Relaxed structures: In0.3125Ga0.6875As/In0.25Al0.75As0.25P0.75 on In0.125Ga0.875As(001)

Each layer is strained to the substrate's lattice, and an alloy is one quasirandom cell.

Bulk In0.25Al0.75As0.25P0.75, strained in its (001) plane (12 Al, 4 As, 4 In and 12 P atoms), relaxed in r2SCAN+rVV10:
32
Lattice="8.0681 0 0 0 8.0681 0 0 0 11.0349" pbc="T T T"
Al 4.109 4.062 0.645
Al 7.999 4.061 0.629
In 8.065 8.032 0.624
In 4.038 8.031 0.652
As 2.008 4.132 1.955
P 6.069 4.051 2.07
P 2.003 7.969 2.133
As 6.067 0.002 2.254
In 1.977 2.021 3.497
Al 6.099 2.101 3.512
Al 6.099 5.982 3.498
Al 1.968 6.053 3.491
As 4.043 6.039 4.845
P 8.056 6.038 4.86
As 4.129 2.027 4.963
P 7.974 2.03 4.969
Al 8.042 4.063 6.221
Al 8.03 8.038 6.228
Al 4.054 4.068 6.285
Al 4.066 8.032 6.293
P 2.001 4.134 7.477
P 2.001 7.971 7.528
P 6.063 4.047 7.582
P 6.063 8.056 7.632
Al 6.055 2.044 8.919
In 2.013 2.052 8.918
Al 2.01 6.013 8.909
Al 6.056 6.026 8.914
P 4.046 5.949 10.211
P 8.056 5.946 10.208
P 4.138 2.11 10.321
P 7.964 2.112 10.316

A superlattice of the two layers (17 Al, 32 As, 15 Ga, 16 In and 16 P atoms), relaxed in r2SCAN:
96
Lattice="8.0681 0 0 0 8.0681 0 0 0 34.1606" pbc="T T T"
In 0.003 8.031 0.74
In 0.029 4.07 0.813
In 4.024 8.033 0.829
Ga 4.006 4.081 0.895
As 5.98 4.149 2.297
As 1.989 0.008 2.43
As 2.085 4.036 2.405
As 6.076 7.964 2.362
Ga 2.02 2.024 3.823
In 6.049 2.039 3.788
Ga 6.048 6.04 3.798
Ga 2.018 6.052 3.809
As 8.051 6.038 5.198
As 4.049 6.055 5.194
As 0.082 2.024 5.302
As 3.952 2.016 5.298
Ga 4.036 4.067 6.623
Ga 8.066 4.063 6.639
Ga 4.037 8.036 6.624
Ga 8.063 8.034 6.639
As 6.045 4.034 8.042
As 2.022 4.132 7.981
As 2.032 7.968 7.992
As 6.032 0.002 8.054
Ga 2.036 6.042 9.45
In 2.04 2.023 9.47
Ga 6.03 2.026 9.466
Ga 6.034 6.045 9.455
As 0.015 6.066 10.791
As 7.972 1.992 10.908
As 4.021 5.984 10.876
As 4.13 2.098 10.996
In 0.009 4.067 12.42
Ga 4.04 4.079 12.407
In 0.021 8.023 12.487
In 4.026 8.036 12.474
As 2.122 4.034 13.931
As 5.956 4.138 13.883
As 2.031 0.004 14.137
As 6.051 7.96 14.054
Ga 2.055 2.089 15.438
In 6.029 2.066 15.433
Ga 2.05 5.981 15.426
Ga 6.028 5.993 15.428
As 8.061 5.907 16.775
As 0.102 2.137 16.886
As 4.051 5.934 16.85
As 3.945 2.115 16.964
In 0.04 8.023 18.28
Al 4.08 4.06 18.405
Al 8.036 4.058 18.357
In 4.001 8.023 18.383
As 2.003 4.161 19.713
P 6.08 4.031 19.756
As 6.091 0.013 19.899
P 1.983 7.952 19.864
In 1.97 2.017 21.193
Al 6.106 2.088 21.191
Al 6.107 5.99 21.153
Al 1.962 6.064 21.229
As 4.063 6.043 22.517
P 8.037 6.039 22.544
As 4.134 2.025 22.629
P 7.968 2.028 22.648
Al 4.06 4.067 23.942
Al 8.035 4.061 23.882
Al 4.071 8.034 23.948
Al 8.023 8.039 23.888
P 1.999 4.134 25.117
P 6.064 4.045 25.232
P 2 7.97 25.161
P 6.063 8.059 25.274
In 2.005 2.047 26.546
Al 6.057 2.038 26.544
Al 2.004 6.019 26.533
Al 6.058 6.031 26.538
P 4.045 5.954 27.806
P 8.051 5.963 27.827
P 4.139 2.105 27.921
P 7.957 2.097 27.939
Al 4.112 4.064 29.247
Al 7.99 4.062 29.245
In 4.043 8.029 29.275
In 8.047 8.03 29.307
As 2.012 4.128 30.521
P 6.057 4.062 30.668
P 2.026 7.98 30.762
As 6.028 8.066 30.925
In 2.005 2.053 32.09
Al 6.072 2.137 32.117
Al 1.988 6.027 32.051
Al 6.073 5.952 32.134
P 0.028 6.015 33.366
P 7.976 2.05 33.482
As 3.996 5.928 33.465
As 4.126 2.148 33.592
